Relaxed point defects in CaSiN2 (Pbca)

Each is one defect in a periodic cell, named by the atoms that it adds and removes. Nearby atoms may have rearranged, and its site needn't be the most stable one. Unless it was free, the lattice is the bulk crystal's, which may come from another functional.

B in place of one Si atom (BCa32N64Si31, charge -1), loosely relaxed in r2SCAN:
128
Lattice="10.241 0 0 5.1205 -10.196 0 0 0 -14.7881" pbc="T T T"
N 12.043 -7.987 -14.294
N 6.919 -7.848 -14.276
N 11 -2.755 -14.254
N 5.876 -2.855 -14.247
Si 13.739 -7.881 -13.883
Si 8.626 -7.817 -13.884
Ca 11.497 -5.124 -13.949
Si 9.292 -2.75 -13.882
Ca 1.287 -0.047 -13.868
Ca 6.547 -5.275 -13.788
Si 4.178 -2.752 -13.849
Ca 6.321 -0.158 -13.816
N 9.209 -9.439 -13.471
N 8.742 -4.373 -13.492
N 14.378 -9.463 -13.432
N 3.514 -4.331 -13.426
N 3.697 -6.945 -12.424
N 8.823 -6.921 -12.403
N 9.031 -1.85 -12.41
N 4.017 -1.819 -12.383
Ca 11.041 -7.866 -12.062
Ca 5.886 -7.915 -12.007
Si 3.94 -5.277 -12.024
Si 9.103 -5.256 -12.028
Ca 1.797 -2.804 -12.035
Ca 6.866 -2.82 -12.01
Si 3.724 -0.153 -12.016
Si 8.834 -0.178 -12.013
N 7.192 -9.97 -11.601
N 12.315 -9.939 -11.589
N 5.597 -4.897 -11.605
N 10.75 -4.87 -11.614
N 14.874 -9.991 -10.587
N 9.753 -9.939 -10.592
N 3.057 -4.906 -10.57
N 8.169 -4.847 -10.615
Ca 8.486 -7.88 -10.181
Ca 13.561 -7.887 -10.172
Si 6.525 -5.273 -10.182
Si 11.641 -5.272 -10.175
Ca 4.328 -2.806 -10.159
Ca 9.459 -2.779 -10.18
Si 1.165 -0.179 -10.174
Si 6.275 -0.152 -10.17
N 6.299 -6.94 -9.774
N 11.357 -6.938 -9.792
N 1.428 -1.846 -9.789
N 6.521 -1.824 -9.782
N 6.659 -9.465 -8.732
N 11.775 -9.444 -8.719
N 6.147 -4.359 -8.743
N 11.254 -4.363 -8.732
Ca 9.013 -5.196 -8.371
Ca 3.792 -0.075 -8.351
Ca 8.917 -0.076 -8.357
Si 6.061 -7.859 -8.312
Si 11.173 -7.837 -8.305
Ca 3.889 -5.185 -8.326
Si 1.623 -2.759 -8.316
Si 6.747 -2.754 -8.323
N 4.352 -7.903 -7.929
N 9.467 -7.874 -7.908
N 3.327 -2.817 -7.922
N 8.451 -2.806 -7.925
N 12.045 -7.334 -6.872
N 5.896 -2.296 -6.869
N 11.01 -2.302 -6.857
N 6.898 -7.432 -6.83
Si 13.751 -7.423 -6.461
Si 4.196 -2.35 -6.473
Si 9.299 -2.335 -6.456
Ca 11.594 -10.162 -6.405
Ca 6.442 -10.063 -6.393
Si 8.604 -7.445 -6.438
Ca 6.42 -5.044 -6.414
Ca 11.408 -4.97 -6.378
N 3.578 -0.748 -6.066
N 8.73 -0.717 -6.069
N 4.153 -5.839 -6.046
N 9.13 -5.814 -6.025
N 8.878 -8.376 -4.995
N 13.925 -8.35 -4.997
N 4.004 -3.254 -5.006
N 9.081 -3.248 -4.992
Si 9.097 -10.054 -4.617
Si 14.197 -10.016 -4.613
Ca 11.053 -7.405 -4.617
Si 3.781 -4.925 -4.596
Ca 1.824 -2.286 -4.623
Ca 5.856 -7.258 -4.507
Si 8.79 -4.907 -4.548
Ca 6.814 -2.472 -4.538
N 12.358 -5.317 -4.205
N 5.613 -0.283 -4.208
N 0.475 -0.247 -4.191
N 7.158 -5.261 -4.061
N 4.713 -5.319 -3.194
N 9.803 -5.313 -3.19
N 3.042 -0.281 -3.217
N 8.171 -0.223 -3.189
Si 11.635 -10.069 -2.789
Si 6.531 -10.032 -2.79
Ca 13.533 -7.356 -2.76
Ca 8.478 -7.344 -2.781
B 6.23 -4.937 -2.755
Si 11.455 -4.93 -2.766
Ca 9.531 -2.236 -2.808
Ca 4.3 -2.397 -2.734
N 6.336 -8.369 -2.401
N 11.316 -8.41 -2.391
N 11.705 -3.259 -2.375
N 6.44 -3.412 -2.343
N 11.901 -5.896 -1.386
N 6.537 -5.798 -1.392
N 6.136 -0.805 -1.362
N 0.99 -0.743 -1.362
Ca 8.65 -4.857 -1.137
Ca 9.066 -10.064 -1.028
Si 6.056 -7.422 -0.972
Ca 4.047 -5.054 -0.954
Si 6.708 -2.426 -0.951
Ca 14.097 -10.12 -0.95
Si 11.186 -7.448 -0.939
Si 1.635 -2.321 -0.918
N 4.352 -7.468 -0.561
N 8.43 -2.324 -0.56
N 9.491 -7.314 -0.527
N 3.319 -2.207 -0.482

B in place of one Si atom (BCa32N64Si31, charge +1), loosely relaxed in r2SCAN:
128
Lattice="10.241 0 0 5.1205 -10.196 0 0 0 -14.7881" pbc="T T T"
N 12.059 -8.04 -14.308
N 6.915 -7.773 -14.259
N 5.899 -2.849 -14.258
N 11.022 -2.805 -14.269
Ca 6.453 -10.194 -13.879
Si 13.747 -7.867 -13.872
Si 8.616 -7.813 -13.856
Si 4.193 -2.751 -13.872
Si 9.322 -2.768 -13.87
Ca 6.51 -5.214 -13.803
Ca 11.616 -5.159 -13.799
Ca 6.25 -0.191 -13.779
N 9.155 -9.449 -13.481
N 8.736 -4.377 -13.469
N 3.571 -4.333 -13.45
N 14.433 -9.423 -13.413
N 3.624 -6.917 -12.411
N 8.891 -6.924 -12.391
N 4.033 -1.811 -12.413
N 9.061 -1.835 -12.428
Ca 5.845 -7.894 -12.002
Ca 11.075 -7.885 -12.04
Si 3.947 -5.258 -12.02
Si 9.108 -5.252 -12.007
Ca 6.9 -2.823 -11.999
Ca 1.787 -2.743 -12.022
Si 3.713 -0.157 -12.017
Si 8.854 -0.166 -12.018
N 7.183 -9.985 -11.599
N 12.326 -9.948 -11.604
N 5.603 -4.905 -11.607
N 10.726 -4.79 -11.56
N 14.867 -9.985 -10.576
N 9.764 -9.945 -10.608
N 8.152 -4.85 -10.612
N 3.053 -4.836 -10.592
Ca 8.461 -7.89 -10.203
Ca 13.562 -7.902 -10.16
Si 6.514 -5.271 -10.177
Si 11.655 -5.234 -10.166
Ca 4.354 -2.775 -10.179
Ca 9.45 -2.774 -10.19
Si 1.152 -0.178 -10.17
Si 6.29 -0.144 -10.178
N 6.279 -6.932 -9.76
N 11.374 -6.902 -9.8
N 1.393 -1.844 -9.774
N 6.566 -1.807 -9.773
N 6.678 -9.458 -8.747
N 11.776 -9.415 -8.73
N 11.304 -4.369 -8.675
N 6.133 -4.345 -8.746
Ca 9.06 -5.224 -8.438
Ca 3.858 -5.146 -8.372
Ca 8.888 -0.122 -8.369
Ca 3.795 -0.046 -8.379
Si 6.051 -7.874 -8.317
Si 11.171 -7.804 -8.326
Si 6.76 -2.753 -8.325
Si 1.628 -2.741 -8.306
N 4.346 -7.959 -7.933
N 9.465 -7.849 -7.929
N 3.338 -2.77 -7.946
N 8.459 -2.834 -7.905
N 12.038 -7.275 -6.884
N 5.904 -2.282 -6.871
N 6.88 -7.474 -6.81
N 11.018 -2.302 -6.827
Si 8.599 -7.454 -6.46
Si 13.738 -7.448 -6.508
Ca 6.517 -5.075 -6.49
Si 4.204 -2.304 -6.522
Ca 6.441 -10.051 -6.437
Ca 11.564 -10.14 -6.438
Ca 11.306 -4.938 -6.364
Si 9.303 -2.346 -6.448
N 4.199 -5.85 -6.137
N 9.034 -5.791 -6.075
N 3.592 -0.721 -6.073
N 8.683 -0.75 -6.032
N 3.972 -3.226 -5.05
N 8.932 -8.357 -5.013
N 13.895 -8.342 -5.025
N 9.096 -3.267 -4.978
Si 3.778 -4.872 -4.844
Si 9.113 -10.034 -4.625
Si 14.189 -10.001 -4.62
Ca 11.117 -7.486 -4.6
Si 8.809 -4.923 -4.576
Ca 6.866 -2.393 -4.607
Ca 1.824 -2.162 -4.607
Ca 5.823 -7.306 -4.524
N 5.626 -0.287 -4.199
N 0.479 -0.181 -4.206
N 7.179 -5.28 -3.973
N 12.595 -5.51 -3.933
N 3.866 -5.434 -3.256
N 9.909 -5.406 -3.322
N 3.042 -0.246 -3.226
N 8.193 -0.142 -3.149
Si 11.635 -10.071 -2.766
Si 6.522 -10.004 -2.78
Ca 8.515 -7.41 -2.812
Ca 9.51 -2.226 -2.794
Ca 13.533 -7.62 -2.68
Si 11.459 -4.95 -2.682
Ca 4.347 -2.35 -2.744
B 6.716 -4.826 -2.606
N 11.267 -8.421 -2.364
N 6.325 -8.336 -2.388
N 6.565 -3.387 -2.377
N 11.674 -3.272 -2.397
N 6.57 -5.741 -1.435
N 6.149 -0.833 -1.362
N 0.996 -0.746 -1.369
N 11.769 -5.864 -1.265
Ca 9.081 -10.056 -1.027
Si 6.073 -7.381 -0.962
Ca 3.996 -5.043 -0.959
Ca 8.977 -5.009 -0.978
Si 11.157 -7.473 -0.898
Si 6.761 -2.424 -0.925
Si 1.641 -2.332 -0.926
Ca 8.965 -0.004 -0.857
N 8.468 -2.355 -0.56
N 4.379 -7.381 -0.527
N 9.462 -7.365 -0.523
N 3.34 -2.241 -0.529

B in place of one Si atom (BCa32N64Si31, atomic moments summing to 0.7 μB), loosely relaxed in r2SCAN:
128
Lattice="10.241 0 0 5.1205 -10.196 0 0 0 -14.7881" pbc="T T T"
N 12.046 -7.996 -14.289
N 6.92 -7.846 -14.277
N 5.863 -2.92 -14.301
N 10.995 -2.76 -14.259
Si 13.742 -7.884 -13.876
Si 8.624 -7.818 -13.872
Ca 11.492 -5.128 -13.922
Si 4.172 -2.762 -13.861
Si 9.292 -2.764 -13.883
Ca 1.287 -0.049 -13.869
Ca 6.546 -5.293 -13.78
Ca 6.319 -0.144 -13.814
N 9.211 -9.438 -13.47
N 8.742 -4.382 -13.491
N 14.384 -9.465 -13.434
N 3.502 -4.33 -13.426
N 3.696 -6.94 -12.424
N 8.82 -6.922 -12.393
N 4.069 -1.818 -12.399
N 9.005 -1.85 -12.432
Ca 11.04 -7.864 -12.051
Ca 5.882 -7.922 -12
Si 3.936 -5.273 -12.021
Si 9.1 -5.256 -12.02
Ca 1.814 -2.8 -12.033
Ca 6.847 -2.818 -12.015
Si 3.734 -0.158 -12.017
Si 8.83 -0.179 -12.017
N 7.195 -9.996 -11.612
N 12.314 -9.932 -11.592
N 5.593 -4.892 -11.609
N 10.743 -4.856 -11.604
N 14.875 -10.005 -10.591
N 9.752 -9.937 -10.59
N 3.053 -4.892 -10.572
N 8.161 -4.839 -10.615
Ca 8.486 -7.878 -10.173
Ca 13.559 -7.891 -10.176
Si 6.518 -5.267 -10.185
Si 11.64 -5.265 -10.17
Ca 4.333 -2.803 -10.151
Ca 9.452 -2.769 -10.188
Si 1.168 -0.187 -10.177
Si 6.277 -0.145 -10.171
N 6.295 -6.933 -9.775
N 11.358 -6.931 -9.791
N 1.434 -1.851 -9.789
N 6.532 -1.817 -9.784
N 6.663 -9.46 -8.742
N 11.777 -9.435 -8.72
N 6.139 -4.353 -8.744
N 11.253 -4.362 -8.723
Ca 9.01 -5.187 -8.378
Ca 3.79 -0.071 -8.352
Ca 8.913 -0.078 -8.361
Si 6.058 -7.857 -8.317
Si 11.177 -7.826 -8.306
Ca 3.878 -5.19 -8.331
Si 1.623 -2.759 -8.314
Si 6.749 -2.749 -8.328
N 4.352 -7.908 -7.927
N 9.472 -7.864 -7.897
N 3.325 -2.824 -7.915
N 8.449 -2.811 -7.919
N 12.049 -7.322 -6.868
N 5.892 -2.287 -6.875
N 11.007 -2.287 -6.861
N 6.892 -7.424 -6.829
Si 13.755 -7.425 -6.461
Si 4.193 -2.347 -6.473
Si 9.302 -2.325 -6.463
Ca 6.436 -10.062 -6.405
Ca 11.585 -10.146 -6.418
Si 8.595 -7.448 -6.437
Ca 6.417 -5.025 -6.441
Ca 11.407 -4.968 -6.38
N 3.57 -0.746 -6.065
N 8.713 -0.718 -6.064
N 4.174 -5.845 -6.036
N 9.09 -5.809 -6.006
N 8.874 -8.369 -4.989
N 13.935 -8.348 -4.991
N 4.009 -3.255 -5.002
N 9.102 -3.231 -4.986
Si 9.092 -10.049 -4.621
Si 14.195 -10.017 -4.613
Ca 11.058 -7.412 -4.61
Si 3.786 -4.925 -4.596
Ca 6.823 -2.419 -4.591
Ca 1.823 -2.278 -4.639
Ca 5.847 -7.264 -4.519
Si 8.83 -4.877 -4.542
N 12.369 -5.33 -4.2
N 5.609 -0.28 -4.213
N 0.474 -0.244 -4.194
N 7.175 -5.151 -4.019
N 4.712 -5.327 -3.182
N 9.813 -5.324 -3.188
N 3.044 -0.271 -3.215
N 8.166 -0.23 -3.187
Si 11.632 -10.077 -2.794
Si 6.53 -10.028 -2.794
Ca 8.501 -7.383 -2.767
Ca 13.529 -7.367 -2.756
Si 11.466 -4.935 -2.765
Ca 9.564 -2.219 -2.809
B 6.182 -4.97 -2.707
Ca 4.273 -2.361 -2.75
N 6.335 -8.361 -2.407
N 11.312 -8.425 -2.375
N 6.428 -3.43 -2.382
N 11.718 -3.265 -2.378
N 11.894 -5.9 -1.377
N 6.546 -5.799 -1.397
N 6.116 -0.849 -1.385
N 0.99 -0.744 -1.367
Ca 8.721 -4.932 -1.089
Ca 9.057 -10.067 -1.016
Ca 14.115 -10.11 -0.953
Si 6.055 -7.426 -0.97
Si 11.188 -7.456 -0.928
Ca 3.991 -5.074 -0.936
Si 6.734 -2.433 -0.945
Si 1.634 -2.323 -0.919
N 4.353 -7.467 -0.558
N 8.437 -2.354 -0.588
N 9.495 -7.311 -0.514
N 3.317 -2.206 -0.486
